Relaxed surfaces of V3C (P6322)

Miller indices refer to the conventional cell with roughly a = 4.8 Å, c = 4.5 Å. A slab's termination, or an adsorbate's site, needn't be the most stable one. Unless it was free, the lattice is the bulk crystal's, which may come from another functional.

A (11-21) slab (20 C and 60 V atoms), relaxed in r2SCAN with the first 30 atoms held:
80
Lattice="8.3166 0 0 0 10.519 0 0 0 25.2404" pbc="T T F"
V 1.359 4.632 10.648
V 6.957 4.632 10.648
V 2.799 9.891 10.648
V 5.518 9.891 10.648
V 4.158 4.653 10.69
V 0 9.912 10.69
C 5.544 1.151 11.552
C 1.386 6.41 11.552
V 0 2.908 12.415
V 4.158 8.168 12.415
V 2.799 2.929 12.456
V 5.518 2.929 12.456
V 1.359 8.189 12.456
V 6.957 8.189 12.456
C 6.93 4.329 12.62
C 2.772 9.588 12.62
V 1.359 0.468 12.784
V 4.158 0.489 12.826
V 6.957 0.468 12.784
V 0 5.749 12.826
V 2.799 5.728 12.784
V 5.518 5.728 12.784
C 1.386 2.247 13.688
C 5.544 7.506 13.688
V 1.359 4.025 14.592
V 4.158 4.004 14.551
V 6.957 4.025 14.592
V 0 9.264 14.551
V 2.799 9.285 14.592
V 5.518 9.285 14.592
C 5.483 9.404 7.593
V 5.58 0.693 8.114
C 6.957 2.171 8.065
C 2.705 7.316 8.073
V 1.419 5.78 8.266
V 8.053 0.522 8.466
V 3.882 5.744 8.456
V 7.357 5.791 8.543
V 6.986 8.66 8.493
V 3.183 0.466 8.55
V 2.751 3.44 8.553
V 1.353 8.608 8.644
V 4.132 8.554 8.628
V 5.515 3.369 8.658
V 0.035 3.396 8.753
C 5.59 5.251 9.277
C 1.421 10.492 9.294
V 1.421 1.754 10.291
V 4.18 1.817 10.273
V 6.884 1.849 10.266
V 5.556 7.016 10.286
V 0.016 7.095 10.312
V 2.734 7.099 10.291
C 2.772 3.227 10.499
C 6.911 8.488 10.48
C 6.93 0.17 14.741
C 2.753 5.429 14.76
V 5.579 1.644 14.949
V 4.175 6.822 14.929
V 6.892 6.818 14.95
V 2.725 1.548 14.975
V 0.021 1.58 14.967
V 1.398 6.9 14.954
C 5.579 3.424 15.946
C 1.432 8.666 15.963
V 4.193 0.002 16.487
V 1.357 0.028 16.582
V 5.511 5.309 16.596
V 8.291 5.363 16.612
V 7.342 2.932 16.69
V 2.828 5.256 16.748
V 3.199 8.126 16.697
V 6.909 10.477 16.687
V 3.894 2.876 16.774
V 8.04 8.172 16.785
V 5.578 8.137 16.974
V 1.422 2.705 17.126
C 2.799 1.227 17.175
C 6.863 6.6 17.168
C 1.324 4.513 17.647
